Relaxed structures: P63/mmc Ti3Al(10-10) on Pnma PtSi(011)

3 cells of Ti3Al(10-10) on 2 of PtSi(011), with [1-210] along [100]; the film is strained by +0.1% and −2.3% in the plane and +1.3% along its normal. The learned potential PET-MAD placed the film on the substrate, for up to three pairs of terminations. DFT then relaxed up to 6 Å on each side of the interface, with the rest of the substrate held and the rest of the film rigid, and the same atoms of each slab alone.

The interface (18 Al, 32 Pt, 32 Si and 54 Ti atoms), relaxed in r2SCAN+rVV10:
136
Lattice="5.6106 0 0 0 13.8836 0 0 0 40.32" pbc="T T F"
Si 4.641 3.049 7.2
Si 3.775 6.523 7.205
Si 4.641 9.991 7.2
Si 3.775 13.465 7.205
Pt 2.801 1.65 8.013
Pt 5.607 5.12 8.017
Pt 2.801 8.592 8.013
Pt 5.607 12.062 8.017
Pt 2.845 4.506 8.247
Pt 2.845 11.448 8.247
Pt 5.565 1.035 8.251
Pt 5.565 7.977 8.251
Si 1.015 3.086 8.978
Si 1.785 6.557 8.982
Si 1.015 10.027 8.978
Si 1.785 13.499 8.982
Si 3.838 1.318 10.129
Si 4.578 4.788 10.132
Si 3.838 8.26 10.129
Si 4.578 11.73 10.132
Pt 2.805 3.368 11
Pt 5.609 6.839 11.002
Pt 2.805 10.31 11
Pt 5.609 13.781 11.002
Pt 0.022 2.785 11.264
Pt 2.782 6.256 11.261
Pt 0.022 9.727 11.264
Pt 2.782 13.198 11.261
Si 1.81 1.371 12.137
Si 0.995 4.842 12.137
Si 1.81 8.313 12.137
Si 0.995 11.784 12.137
Si 3.8 3.1 13.213
Si 4.591 6.567 13.196
Si 3.797 10.075 13.194
Si 4.578 13.525 13.201
Pt 0.004 1.664 14.002
Pt 5.58 8.65 13.991
Pt 2.764 12.119 14.032
Pt 2.839 5.203 14.062
Pt 0.028 4.529 14.241
Pt 2.817 1.135 14.429
Pt 2.793 8.105 14.381
Pt 5.539 11.555 14.387
Si 1.04 6.616 15.012
Si 1.679 10.136 15.153
Si 1.021 13.62 15.224
Si 1.877 3.187 15.324
Si 4.551 1.255 16.321
Si 4.52 8.131 16.256
Si 3.67 4.602 16.438
Si 3.684 11.658 16.376
Pt 0.078 3.317 16.892
Pt 5.547 6.125 16.997
Pt 2.761 9.476 17.15
Pt 5.557 10.153 17.13
Pt 5.491 13.02 17.221
Pt 2.678 13.771 17.174
Si 1.876 5.169 17.853
Si 1.193 7.825 18.106
Si 1.488 2.027 18.375
Si 1.582 11.627 18.445
Pt 3.834 2.207 18.55
Pt 3.429 7 18.487
Ti 0.302 4.197 19.578
Ti 0.335 13.748 19.715
Ti 3.052 13.759 19.735
Ti 3.003 9.373 19.776
Ti 0.261 9.456 19.773
Ti 3.109 4.451 19.859
Ti 1.664 6.905 20.611
Al 4.514 6.861 20.688
Al 4.482 11.565 20.771
Ti 1.784 2.193 20.857
Al 4.576 2.157 20.878
Ti 1.704 11.557 20.939
Ti 4.518 4.552 22.221
Ti 4.466 9.212 22.188
Ti 4.489 13.78 22.243
Al 1.685 4.575 22.302
Al 1.67 9.172 22.32
Al 1.689 13.826 22.388
Ti 3.059 6.871 23.138
Ti 0.283 6.897 23.194
Ti 0.323 2.249 23.276
Ti 3.097 2.251 23.256
Ti 0.292 11.499 23.264
Ti 3.079 11.497 23.284
Ti 0.309 4.565 24.872
Ti 3.086 4.559 24.872
Ti 0.309 9.193 24.872
Ti 3.086 9.187 24.872
Ti 0.309 13.821 24.872
Ti 3.086 13.815 24.872
Al 1.696 2.247 25.721
Al 1.696 6.875 25.721
Al 1.696 11.502 25.721
Ti 4.501 2.249 25.806
Ti 4.501 6.877 25.806
Ti 4.501 11.505 25.806
Ti 1.698 4.562 27.312
Ti 1.698 9.19 27.312
Ti 1.698 13.818 27.312
Al 4.504 4.563 27.397
Al 4.504 9.191 27.397
Al 4.504 13.819 27.397
Ti 0.279 2.243 28.246
Ti 3.11 2.255 28.248
Ti 0.279 6.87 28.246
Ti 3.11 6.883 28.248
Ti 0.279 11.498 28.246
Ti 3.11 11.51 28.248
Ti 0.288 4.561 29.905
Ti 3.11 4.564 29.904
Ti 0.288 9.189 29.905
Ti 3.11 9.192 29.904
Ti 0.288 13.817 29.905
Ti 3.11 13.82 29.904
Al 4.503 2.248 30.719
Al 4.503 6.876 30.719
Al 4.503 11.504 30.719
Ti 1.698 2.252 30.865
Ti 1.698 6.88 30.865
Ti 1.698 11.508 30.865
Ti 4.504 4.557 32.281
Ti 4.504 9.185 32.281
Ti 4.504 13.813 32.281
Al 1.699 4.563 32.458
Al 1.699 9.191 32.458
Al 1.699 13.819 32.458
Ti 0.209 2.25 33.165
Ti 3.189 2.248 33.167
Ti 0.209 6.878 33.165
Ti 3.189 6.875 33.167
Ti 0.209 11.506 33.165
Ti 3.189 11.503 33.167

The strained slab of P63/mmc Ti3Al(10-10) alone (18 Al and 54 Ti atoms), relaxed in r2SCAN+rVV10:
72
Lattice="5.6106 0 0 0 13.8836 0 0 0 26.88" pbc="T T F"
Ti 0.356 4.564 6.826
Ti 2.974 4.564 6.825
Ti 0.356 9.192 6.826
Ti 2.974 9.193 6.826
Ti 0.357 13.82 6.826
Ti 2.973 13.821 6.825
Al 4.47 2.25 7.504
Al 4.471 6.878 7.504
Al 4.47 11.506 7.505
Ti 1.665 2.251 7.732
Ti 1.665 6.878 7.731
Ti 1.665 11.507 7.732
Ti 4.471 4.566 9.107
Ti 4.471 9.193 9.107
Ti 4.47 13.821 9.107
Al 1.665 4.564 9.271
Al 1.665 9.192 9.271
Al 1.665 13.82 9.271
Ti 3.054 2.249 10.091
Ti 0.276 2.251 10.09
Ti 0.276 6.879 10.091
Ti 3.053 6.877 10.091
Ti 0.276 11.506 10.091
Ti 3.054 11.505 10.091
Ti 0.279 4.567 11.755
Ti 3.055 4.561 11.754
Ti 0.279 9.195 11.755
Ti 3.055 9.189 11.754
Ti 0.279 13.823 11.755
Ti 3.055 13.817 11.754
Al 1.666 2.249 12.604
Al 1.666 6.877 12.604
Al 1.666 11.505 12.604
Ti 4.471 2.252 12.689
Ti 4.471 6.879 12.689
Ti 4.471 11.507 12.689
Ti 1.668 4.564 14.195
Ti 1.668 9.192 14.195
Ti 1.668 13.82 14.195
Al 4.474 4.565 14.28
Al 4.474 9.193 14.28
Al 4.474 13.821 14.28
Ti 0.248 2.245 15.129
Ti 3.08 2.257 15.131
Ti 0.248 6.873 15.129
Ti 3.08 6.885 15.131
Ti 0.248 11.501 15.129
Ti 3.08 11.512 15.131
Ti 0.258 4.563 16.788
Ti 3.08 4.566 16.787
Ti 0.258 9.191 16.788
Ti 3.08 9.194 16.787
Ti 0.258 13.819 16.788
Ti 3.08 13.822 16.787
Al 4.472 2.25 17.602
Al 4.472 6.878 17.602
Al 4.472 11.506 17.602
Ti 1.667 2.254 17.748
Ti 1.667 6.882 17.748
Ti 1.667 11.51 17.748
Ti 4.474 4.559 19.164
Ti 4.474 9.187 19.164
Ti 4.474 13.815 19.164
Al 1.669 4.565 19.341
Al 1.669 9.193 19.341
Al 1.669 13.821 19.341
Ti 3.159 2.25 20.05
Ti 0.179 2.252 20.048
Ti 0.179 6.88 20.048
Ti 3.159 6.878 20.05
Ti 0.179 11.508 20.048
Ti 3.159 11.505 20.05

The interface (18 Al, 32 Pt, 32 Si and 54 Ti atoms), relaxed in r2SCAN+rVV10:
136
Lattice="5.6106 0 0 0 13.8836 0 0 0 40.32" pbc="T T F"
Si 4.641 3.049 7.2
Si 3.775 6.523 7.205
Si 4.641 9.991 7.2
Si 3.775 13.465 7.205
Pt 2.801 1.65 8.014
Pt 5.607 5.12 8.017
Pt 2.801 8.592 8.014
Pt 5.607 12.062 8.017
Pt 2.845 4.506 8.247
Pt 2.845 11.448 8.247
Pt 5.565 1.035 8.252
Pt 5.565 7.977 8.252
Si 1.015 3.086 8.978
Si 1.785 6.557 8.982
Si 1.015 10.027 8.978
Si 1.785 13.499 8.982
Si 3.838 1.318 10.13
Si 4.578 4.788 10.133
Si 3.838 8.26 10.13
Si 4.578 11.73 10.133
Pt 2.805 3.368 11
Pt 5.609 6.839 11.003
Pt 2.805 10.31 11
Pt 5.609 13.781 11.003
Pt 0.022 2.785 11.264
Pt 2.782 6.256 11.262
Pt 0.022 9.727 11.264
Pt 2.782 13.198 11.262
Si 1.81 1.371 12.137
Si 0.995 4.842 12.137
Si 1.81 8.313 12.137
Si 0.995 11.784 12.137
Si 3.8 3.093 13.184
Si 4.6 6.602 13.208
Si 3.771 10.066 13.234
Si 4.561 13.509 13.186
Pt 5.579 1.632 13.985
Pt 2.814 5.2 13.971
Pt 2.746 12.149 14.038
Pt 5.545 8.64 14.132
Pt 5.597 4.564 14.255
Pt 2.75 8.066 14.341
Pt 5.535 11.531 14.347
Pt 2.771 1.181 14.393
Si 1.827 3.241 15.227
Si 1.034 6.601 15.243
Si 1.686 10.136 15.159
Si 0.955 13.573 15.284
Si 3.821 4.793 16.213
Si 4.593 1.261 16.279
Si 3.962 11.732 16.36
Si 4.737 8.296 16.452
Pt 0.018 3.339 16.847
Pt 2.79 13.747 16.952
Pt 2.876 9.732 17.143
Pt 2.948 6.876 17.186
Pt 0.098 6.141 17.509
Si 1.959 4.421 17.638
Pt 0.066 10.29 17.628
Pt 0.003 13.226 17.577
Si 1.2 1.763 18.224
Pt 3.529 2.44 18.301
Si 1.18 8.124 18.253
Si 1.907 11.827 18.427
Ti 3.769 4.934 19.299
Ti 3.628 0.099 19.458
Ti 3.757 9.579 19.648
Al 0.875 4.946 19.813
Al 0.827 0.16 19.977
Al 0.947 9.681 20.042
Ti 5.173 11.828 20.321
Ti 5.174 7.283 20.431
Ti 5.047 2.571 20.548
Ti 2.369 7.304 20.527
Ti 2.199 2.557 20.605
Ti 2.497 11.84 20.862
Ti 4.999 4.934 22.109
Ti 4.936 0.268 22.198
Ti 2.244 4.943 22.164
Ti 4.977 9.578 22.226
Ti 2.197 0.322 22.298
Ti 2.229 9.521 22.355
Al 0.785 2.631 23.049
Al 0.809 7.219 23.026
Al 0.778 11.877 23.067
Ti 3.604 2.627 23.162
Ti 3.623 7.229 23.153
Ti 3.569 11.871 23.256
Ti 0.802 0.301 24.668
Ti 0.802 4.929 24.668
Ti 0.802 9.557 24.668
Al 3.608 0.302 24.752
Al 3.608 4.93 24.752
Al 3.608 9.558 24.752
Ti 2.214 2.622 25.604
Ti 4.993 2.61 25.602
Ti 2.214 7.25 25.604
Ti 4.993 7.238 25.602
Ti 2.214 11.878 25.604
Ti 4.993 11.866 25.602
Ti 2.218 0.305 27.264
Ti 4.995 0.299 27.264
Ti 2.218 4.932 27.264
Ti 4.995 4.926 27.264
Ti 2.218 9.56 27.264
Ti 4.995 9.554 27.264
Al 3.606 2.614 28.113
Al 3.606 7.242 28.113
Al 3.606 11.87 28.113
Ti 0.8 2.617 28.198
Ti 0.8 7.245 28.198
Ti 0.8 11.873 28.198
Ti 3.607 0.302 29.695
Ti 3.607 4.93 29.695
Ti 3.607 9.558 29.695
Al 0.8 0.303 29.774
Al 0.8 4.931 29.774
Al 0.8 9.559 29.774
Ti 2.211 2.617 30.647
Ti 2.211 7.245 30.647
Ti 2.211 11.873 30.647
Ti 4.992 2.615 30.653
Ti 4.992 7.243 30.653
Ti 4.992 11.871 30.653
Ti 2.204 0.305 32.244
Ti 2.204 4.932 32.244
Ti 2.204 9.56 32.244
Ti 5.028 0.3 32.252
Ti 5.028 4.927 32.252
Ti 5.028 9.555 32.252
Al 0.802 2.616 33.091
Al 0.802 7.244 33.091
Al 0.802 11.872 33.091
Ti 3.606 2.614 33.198
Ti 3.606 7.242 33.198
Ti 3.606 11.87 33.198

The strained slab of P63/mmc Ti3Al(10-10) alone (18 Al and 54 Ti atoms), relaxed in r2SCAN+rVV10:
72
Lattice="5.6106 0 0 0 13.8836 0 0 0 26.88" pbc="T T F"
Ti 3.584 0.304 6.667
Ti 3.584 4.932 6.667
Ti 3.584 9.56 6.667
Al 0.778 0.306 6.784
Al 0.778 4.934 6.784
Al 0.778 9.561 6.784
Ti 2.197 2.62 7.605
Ti 4.973 2.62 7.601
Ti 2.197 7.248 7.604
Ti 4.972 7.248 7.602
Ti 2.197 11.875 7.605
Ti 4.973 11.876 7.601
Ti 2.188 0.308 9.262
Ti 4.975 0.31 9.261
Ti 2.188 4.936 9.262
Ti 4.975 4.937 9.261
Ti 2.188 9.564 9.262
Ti 4.975 9.565 9.261
Al 0.776 2.623 10.061
Al 0.776 7.25 10.061
Al 0.776 11.878 10.061
Ti 3.58 2.623 10.192
Ti 3.58 7.251 10.192
Ti 3.58 11.879 10.192
Ti 0.778 0.308 11.676
Ti 0.778 4.936 11.676
Ti 0.778 9.564 11.676
Al 3.584 0.309 11.76
Al 3.584 4.937 11.76
Al 3.584 9.565 11.76
Ti 2.19 2.629 12.612
Ti 4.969 2.617 12.61
Ti 4.969 7.245 12.61
Ti 2.19 7.257 12.612
Ti 2.19 11.885 12.612
Ti 4.969 11.873 12.61
Ti 2.194 0.312 14.272
Ti 4.971 0.306 14.271
Ti 2.194 4.939 14.272
Ti 4.971 4.934 14.271
Ti 2.194 9.567 14.272
Ti 4.971 9.561 14.271
Al 3.581 2.621 15.121
Al 3.581 7.249 15.121
Al 3.581 11.877 15.121
Ti 0.776 2.624 15.206
Ti 0.776 7.252 15.206
Ti 0.776 11.879 15.206
Ti 3.582 0.309 16.703
Ti 3.582 4.937 16.703
Ti 3.582 9.565 16.703
Al 0.776 0.31 16.781
Al 0.776 4.938 16.781
Al 0.776 9.566 16.781
Ti 2.187 2.624 17.655
Ti 4.968 2.622 17.661
Ti 2.187 7.252 17.655
Ti 4.968 7.25 17.661
Ti 2.187 11.88 17.655
Ti 4.968 11.878 17.661
Ti 2.179 0.312 19.252
Ti 5.004 0.307 19.259
Ti 2.179 4.939 19.252
Ti 5.004 4.934 19.259
Ti 2.179 9.567 19.252
Ti 5.004 9.562 19.259
Al 0.778 2.623 20.099
Al 0.778 7.251 20.099
Al 0.778 11.879 20.099
Ti 3.582 2.621 20.206
Ti 3.582 7.249 20.206
Ti 3.582 11.877 20.206
